Relaxed surfaces of CoMn7O8 (F-43m)

Miller indices refer to the conventional cell with roughly a = 9.4 Å. A slab's termination, or an adsorbate's site, needn't be the most stable one. Unless it was free, the lattice is the bulk crystal's, which may come from another functional.

A (110) slab with O added as an adsorbate (4 Co, 28 Mn and 33 O atoms), relaxed in RPBE with the first 40 atoms held:
65
Lattice="6.5767 0 0 0 9.6652 0 0 0 25.8601" pbc="T T F"
O 4.919 1.12 5.774
O 1.719 6.147 5.844
O 1.678 1.021 6.014
O 4.913 5.767 6.079
Mn 3.381 0.136 6.183
Co 6.56 0.413 6.206
Mn 0.183 5.107 6.216
Mn 3.174 4.962 6.252
Mn 5.011 2.304 7.46
Mn 1.673 2.411 7.498
Mn 4.944 7.161 7.516
Mn 1.512 7.291 7.497
O 6.502 8.505 7.501
O 3.363 3.534 7.618
O 0.007 3.59 7.565
O 3.265 8.377 7.563
Mn 3.288 0 9.207
O 1.639 1.22 9.211
O 4.937 1.22 9.203
Mn 0 4.835 9.207
Co 3.288 4.833 9.207
O 1.669 6.01 9.178
O 4.907 6.01 9.236
Mn 0 9.663 9.207
Mn 4.89 2.439 10.85
O 6.573 3.613 10.846
O 3.26 3.655 10.826
Mn 1.645 7.226 10.809
Mn 1.643 2.393 10.893
Mn 4.975 7.272 10.852
O 3.292 8.445 10.856
O 0.029 8.488 10.876
Co 0 0 12.495
Mn 3.288 0.002 12.495
O 1.619 1.178 12.524
O 4.958 1.178 12.467
Mn 0 4.833 12.495
Mn 3.288 4.83 12.495
O 1.649 6.052 12.491
O 4.928 6.052 12.499
O 6.541 8.4 14.03
Mn 4.879 2.43 14.059
O 0.026 3.551 14.085
O 3.239 8.405 14.099
Mn 1.752 2.417 14.195
O 3.3 3.706 14.211
Mn 1.589 7.203 14.188
Mn 4.88 7.212 14.162
O 5.054 1.036 15.616
Mn 3.259 0.143 15.666
O 1.503 1.073 15.729
Mn 6.468 4.67 15.841
O 1.52 5.931 15.82
O 4.961 5.976 15.787
Mn 6.571 9.398 15.842
Co 3.234 4.849 16.032
Mn 4.763 2.442 16.967
Mn 1.741 2.56 17.123
O 6.494 3.255 17.236
Mn 1.884 7.295 17.2
Mn 4.705 7.336 17.206
O 6.576 7.984 17.25
O 3.237 8.689 17.311
O 3.297 3.509 17.508
O 3.301 6.296 17.81

A (110) slab with O added as an adsorbate (4 Co, 28 Mn and 33 O atoms), relaxed in RPBE with the first 40 atoms held:
65
Lattice="6.5767 0 0 0 9.6652 0 0 0 25.8601" pbc="T T F"
O 3.268 3.811 5.803
O 3.302 8.525 5.871
O 6.571 3.353 6.072
O 0.105 8.161 6.058
Mn 1.84 2.665 6.25
Mn 4.903 7.525 6.182
Mn 4.759 2.704 6.278
Mn 1.892 7.345 6.306
Mn 6.524 9.575 7.448
Mn 3.263 0.037 7.535
Co 3.348 4.805 7.547
Mn 6.49 4.75 7.48
O 4.923 5.996 7.535
O 1.569 1.163 7.577
O 4.963 1.18 7.583
O 1.61 5.888 7.63
Mn 1.686 2.439 9.219
O 0.004 3.613 9.216
O 3.317 3.655 9.195
Mn 4.931 7.226 9.178
Mn 1.602 7.272 9.222
O 3.284 8.445 9.225
O 6.548 8.488 9.246
Mn 4.934 2.393 9.263
O 1.619 1.178 10.836
Co 0 0 10.865
Mn 3.288 0.002 10.865
O 4.958 1.178 10.893
Mn 0 4.833 10.865
Mn 3.288 4.83 10.865
O 1.649 6.052 10.869
O 4.928 6.052 10.861
Mn 1.643 2.393 12.467
Mn 4.89 2.439 12.51
O 6.573 3.613 12.514
O 3.26 3.655 12.534
Mn 4.975 7.272 12.508
O 3.292 8.445 12.504
O 0.029 8.488 12.484
Mn 1.645 7.226 12.551
O 4.927 1.139 14.09
Mn 6.556 4.829 14.143
O 1.688 5.955 14.146
O 4.9 5.991 14.081
Mn 0.073 0.003 14.167
O 1.662 1.277 14.187
Co 3.317 4.802 14.181
Mn 3.217 9.639 14.168
O 3.475 3.556 15.705
O 6.541 3.557 15.749
O 3.34 8.277 15.749
Mn 5.008 2.22 15.823
Mn 1.536 7.283 15.752
O 6.466 8.405 15.79
Mn 4.984 7.016 15.881
Mn 1.677 2.326 16.05
Mn 3.463 0.026 17.119
Co 6.484 0.275 17.115
Mn 0.308 4.847 17.192
Mn 3.165 4.833 17.159
O 5.004 5.549 17.249
O 1.668 0.678 17.259
O 1.687 6.191 17.387
O 4.914 1.12 17.562
O 1.725 3.737 17.686

A (110) slab with O added as an adsorbate (4 Co, 28 Mn and 33 O atoms), relaxed in RPBE with the first 40 atoms held:
65
Lattice="6.5767 0 0 0 9.6652 0 0 0 25.8601" pbc="T T F"
O 4.919 1.12 5.774
O 1.719 6.147 5.844
O 1.678 1.021 6.014
O 4.913 5.767 6.079
Mn 3.381 0.136 6.183
Co 6.56 0.413 6.206
Mn 0.183 5.107 6.216
Mn 3.174 4.962 6.252
Mn 5.011 2.304 7.46
Mn 1.673 2.411 7.498
Mn 4.944 7.161 7.516
Mn 1.512 7.291 7.497
O 6.502 8.505 7.501
O 3.363 3.534 7.618
O 0.007 3.59 7.565
O 3.265 8.377 7.563
Mn 3.288 0 9.207
O 1.639 1.22 9.211
O 4.937 1.22 9.203
Mn 0 4.835 9.207
Co 3.288 4.833 9.207
O 1.669 6.01 9.178
O 4.907 6.01 9.236
Mn 0 9.663 9.207
Mn 4.89 2.439 10.85
O 6.573 3.613 10.846
O 3.26 3.655 10.826
Mn 1.645 7.226 10.809
Mn 1.643 2.393 10.893
Mn 4.975 7.272 10.852
O 3.292 8.445 10.856
O 0.029 8.488 10.876
Co 0 0 12.495
Mn 3.288 0.002 12.495
O 1.619 1.178 12.524
O 4.958 1.178 12.467
Mn 0 4.833 12.495
Mn 3.288 4.83 12.495
O 1.649 6.052 12.491
O 4.928 6.052 12.499
O 3.317 3.523 14.04
O 6.55 8.4 14.049
O 6.553 3.549 14.072
Mn 4.932 2.299 14.166
Mn 1.614 2.374 14.178
Mn 4.866 7.18 14.216
Mn 1.652 7.269 14.165
O 3.293 8.461 14.16
O 1.701 5.817 15.642
O 1.6 1.085 15.745
Co 3.297 4.665 15.666
O 5.001 5.748 15.706
O 5.067 1.06 15.767
Mn 0.039 9.455 15.81
Mn 0.111 4.587 15.873
Mn 3.264 9.494 16.114
Mn 5.251 7.232 17.04
Mn 1.605 7.212 17.092
Mn 1.926 2.447 17.169
Mn 4.743 2.406 17.158
O 6.555 3.116 17.226
O 3.404 7.846 17.235
O 3.319 3.784 17.388
O 0.113 8.352 17.507
O 3.331 1.324 17.712

A (110) slab (4 Co, 28 Mn and 32 O atoms), relaxed in RPBE with the first 40 atoms held:
64
Lattice="6.5767 0 0 0 9.6652 0 0 0 25.8601" pbc="T T F"
O 3.268 3.811 5.803
O 3.302 8.525 5.871
O 6.571 3.353 6.072
O 0.105 8.161 6.058
Mn 1.84 2.665 6.25
Mn 4.903 7.525 6.182
Mn 4.759 2.704 6.278
Mn 1.892 7.345 6.306
Mn 6.524 9.575 7.448
Mn 3.263 0.037 7.535
Co 3.348 4.805 7.547
Mn 6.49 4.75 7.48
O 4.923 5.996 7.535
O 1.569 1.163 7.577
O 4.963 1.18 7.583
O 1.61 5.888 7.63
Mn 1.686 2.439 9.219
O 0.004 3.613 9.216
O 3.317 3.655 9.195
Mn 4.931 7.226 9.178
Mn 1.602 7.272 9.222
O 3.284 8.445 9.225
O 6.548 8.488 9.246
Mn 4.934 2.393 9.263
O 1.619 1.178 10.836
Co 0 0 10.865
Mn 3.288 0.002 10.865
O 4.958 1.178 10.893
Mn 0 4.833 10.865
Mn 3.288 4.83 10.865
O 1.649 6.052 10.869
O 4.928 6.052 10.861
Mn 1.643 2.393 12.467
Mn 4.89 2.439 12.51
O 6.573 3.613 12.514
O 3.26 3.655 12.534
Mn 4.975 7.272 12.508
O 3.292 8.445 12.504
O 0.029 8.488 12.484
Mn 1.645 7.226 12.551
O 1.649 1.204 14.12
O 4.903 1.16 14.096
O 4.905 5.983 14.086
Mn 0.007 4.84 14.167
Co 3.299 4.815 14.158
O 1.686 6.002 14.187
Mn 3.246 9.619 14.181
Mn 0.005 9.654 14.162
O 3.371 3.488 15.719
Mn 5.016 2.252 15.835
O 0.005 3.548 15.769
Mn 4.956 7.118 15.827
O 3.267 8.321 15.804
Mn 1.676 2.38 15.852
Mn 1.502 7.256 15.884
O 6.5 8.476 15.852
Mn 3.4 0.112 17.144
Co 6.552 0.404 17.135
Mn 3.163 4.911 17.085
Mn 0.179 5.065 17.127
O 1.686 0.974 17.322
O 4.904 5.718 17.256
O 1.716 6.093 17.519
O 4.915 1.122 17.561

A (110) slab with CO added as an adsorbate (1 C, 4 Co, 28 Mn and 33 O atoms), relaxed in RPBE with the first 40 atoms held:
66
Lattice="6.5767 0 0 0 9.6652 0 0 0 25.8601" pbc="T T F"
O 3.268 3.811 5.803
O 3.302 8.525 5.871
O 6.571 3.353 6.072
O 0.105 8.161 6.058
Mn 1.84 2.665 6.25
Mn 4.903 7.525 6.182
Mn 4.759 2.704 6.278
Mn 1.892 7.345 6.306
Mn 6.524 9.575 7.448
Mn 3.263 0.037 7.535
Co 3.348 4.805 7.547
Mn 6.49 4.75 7.48
O 4.923 5.996 7.535
O 1.569 1.163 7.577
O 4.963 1.18 7.583
O 1.61 5.888 7.63
Mn 1.686 2.439 9.219
O 0.004 3.613 9.216
O 3.317 3.655 9.195
Mn 4.931 7.226 9.178
Mn 1.602 7.272 9.222
O 3.284 8.445 9.225
O 6.548 8.488 9.246
Mn 4.934 2.393 9.263
O 1.619 1.178 10.836
Co 0 0 10.865
Mn 3.288 0.002 10.865
O 4.958 1.178 10.893
Mn 0 4.833 10.865
Mn 3.288 4.83 10.865
O 1.649 6.052 10.869
O 4.928 6.052 10.861
Mn 1.643 2.393 12.467
Mn 4.89 2.439 12.51
O 6.573 3.613 12.514
O 3.26 3.655 12.534
Mn 4.975 7.272 12.508
O 3.292 8.445 12.504
O 0.029 8.488 12.484
Mn 1.645 7.226 12.551
O 1.618 1.191 14.118
O 4.921 1.177 14.118
Co 3.305 4.882 14.108
O 4.933 6.009 14.109
Mn 6.566 4.785 14.206
O 1.646 5.997 14.178
Mn 3.262 9.643 14.178
Mn 6.562 9.631 14.159
O 3.339 3.589 15.681
Mn 1.705 2.408 15.8
O 6.523 3.461 15.791
O 3.274 8.375 15.826
O 6.516 8.442 15.815
Mn 4.851 2.277 15.89
Mn 1.552 7.243 15.872
Mn 4.92 7.151 15.859
Mn 0.179 4.995 17.104
Mn 3.184 4.967 17.121
Mn 3.296 0.243 17.16
O 1.584 1.065 17.282
O 4.936 5.729 17.265
O 5.005 0.975 17.364
O 1.673 6.076 17.517
Co 0.074 9.615 17.466
C 0.123 8.719 19.04
O 0.172 8.245 20.097

A (110) slab with CO added as an adsorbate (1 C, 4 Co, 28 Mn and 33 O atoms, net moment 2 μB), relaxed in RPBE with the first 40 atoms held:
66
Lattice="6.5767 0 0 0 9.6652 0 0 0 25.8601" pbc="T T F"
O 3.268 3.811 5.803
O 3.302 8.525 5.871
O 6.571 3.353 6.072
O 0.105 8.161 6.058
Mn 1.84 2.665 6.25
Mn 4.903 7.525 6.182
Mn 4.759 2.704 6.278
Mn 1.892 7.345 6.306
Mn 6.524 9.575 7.448
Mn 3.263 0.037 7.535
Co 3.348 4.805 7.547
Mn 6.49 4.75 7.48
O 4.923 5.996 7.535
O 1.569 1.163 7.577
O 4.963 1.18 7.583
O 1.61 5.888 7.63
Mn 1.686 2.439 9.219
O 0.004 3.613 9.216
O 3.317 3.655 9.195
Mn 4.931 7.226 9.178
Mn 1.602 7.272 9.222
O 3.284 8.445 9.225
O 6.548 8.488 9.246
Mn 4.934 2.393 9.263
O 1.619 1.178 10.836
Co 0 0 10.865
Mn 3.288 0.002 10.865
O 4.958 1.178 10.893
Mn 0 4.833 10.865
Mn 3.288 4.83 10.865
O 1.649 6.052 10.869
O 4.928 6.052 10.861
Mn 1.643 2.393 12.467
Mn 4.89 2.439 12.51
O 6.573 3.613 12.514
O 3.26 3.655 12.534
Mn 4.975 7.272 12.508
O 3.292 8.445 12.504
O 0.029 8.488 12.484
Mn 1.645 7.226 12.551
Mn 3.237 0.003 14.143
O 1.639 1.248 14.148
O 4.925 1.17 14.111
Mn 6.551 4.84 14.127
O 4.9 6.019 14.116
Co 3.313 4.812 14.179
O 1.675 5.981 14.163
Mn 0.041 9.654 14.177
Mn 1.579 7.333 15.732
Mn 4.986 2.312 15.833
O 3.328 3.557 15.781
O 6.572 3.599 15.782
O 3.354 8.357 15.776
O 6.479 8.424 15.832
Mn 4.946 7.074 15.916
Mn 1.625 2.398 15.952
Mn 3.454 0.133 17.137
Co 6.511 0.353 17.092
Mn 3.3 5.039 17.156
O 1.677 0.846 17.252
Mn 0.358 4.819 17.346
O 5.167 5.631 17.257
O 1.671 6.141 17.333
O 4.935 1.184 17.559
C 1.195 3.75 18.59
O 1.566 3.195 19.557

A (110) slab with CO added as an adsorbate (1 C, 4 Co, 28 Mn and 33 O atoms), relaxed in RPBE with the first 40 atoms held:
66
Lattice="6.5767 0 0 0 9.6652 0 0 0 25.8601" pbc="T T F"
O 4.919 1.12 5.774
O 1.719 6.147 5.844
O 1.678 1.021 6.014
O 4.913 5.767 6.079
Mn 3.381 0.136 6.183
Co 6.56 0.413 6.206
Mn 0.183 5.107 6.216
Mn 3.174 4.962 6.252
Mn 5.011 2.304 7.46
Mn 1.673 2.411 7.498
Mn 4.944 7.161 7.516
Mn 1.512 7.291 7.497
O 6.502 8.505 7.501
O 3.363 3.534 7.618
O 0.007 3.59 7.565
O 3.265 8.377 7.563
Mn 3.288 0 9.207
O 1.639 1.22 9.211
O 4.937 1.22 9.203
Mn 0 4.835 9.207
Co 3.288 4.833 9.207
O 1.669 6.01 9.178
O 4.907 6.01 9.236
Mn 0 9.663 9.207
Mn 4.89 2.439 10.85
O 6.573 3.613 10.846
O 3.26 3.655 10.826
Mn 1.645 7.226 10.809
Mn 1.643 2.393 10.893
Mn 4.975 7.272 10.852
O 3.292 8.445 10.856
O 0.029 8.488 10.876
Co 0 0 12.495
Mn 3.288 0.002 12.495
O 1.619 1.178 12.524
O 4.958 1.178 12.467
Mn 0 4.833 12.495
Mn 3.288 4.83 12.495
O 1.649 6.052 12.491
O 4.928 6.052 12.499
Mn 4.927 2.396 14.094
O 0.02 3.563 14.091
O 3.262 3.571 14.079
O 3.242 8.405 14.101
O 6.557 8.47 14.102
Mn 1.628 2.326 14.234
Mn 1.577 7.2 14.186
Mn 4.924 7.247 14.174
Co 3.325 4.715 15.707
O 1.569 1.012 15.823
O 4.962 1.162 15.757
Mn 6.529 4.728 15.845
O 1.644 5.874 15.773
O 4.901 5.919 15.766
Mn 3.335 9.595 15.798
Mn 6.457 9.516 15.938
Mn 1.836 2.58 17.044
Mn 4.745 2.708 17.042
Mn 4.962 7.477 17.118
O 6.571 3.3 17.243
O 3.203 8.189 17.236
O 0.145 8.097 17.285
O 3.221 3.773 17.498
Mn 1.735 6.975 17.485
C 1.85 5.977 19.265
O 1.877 5.482 20.302
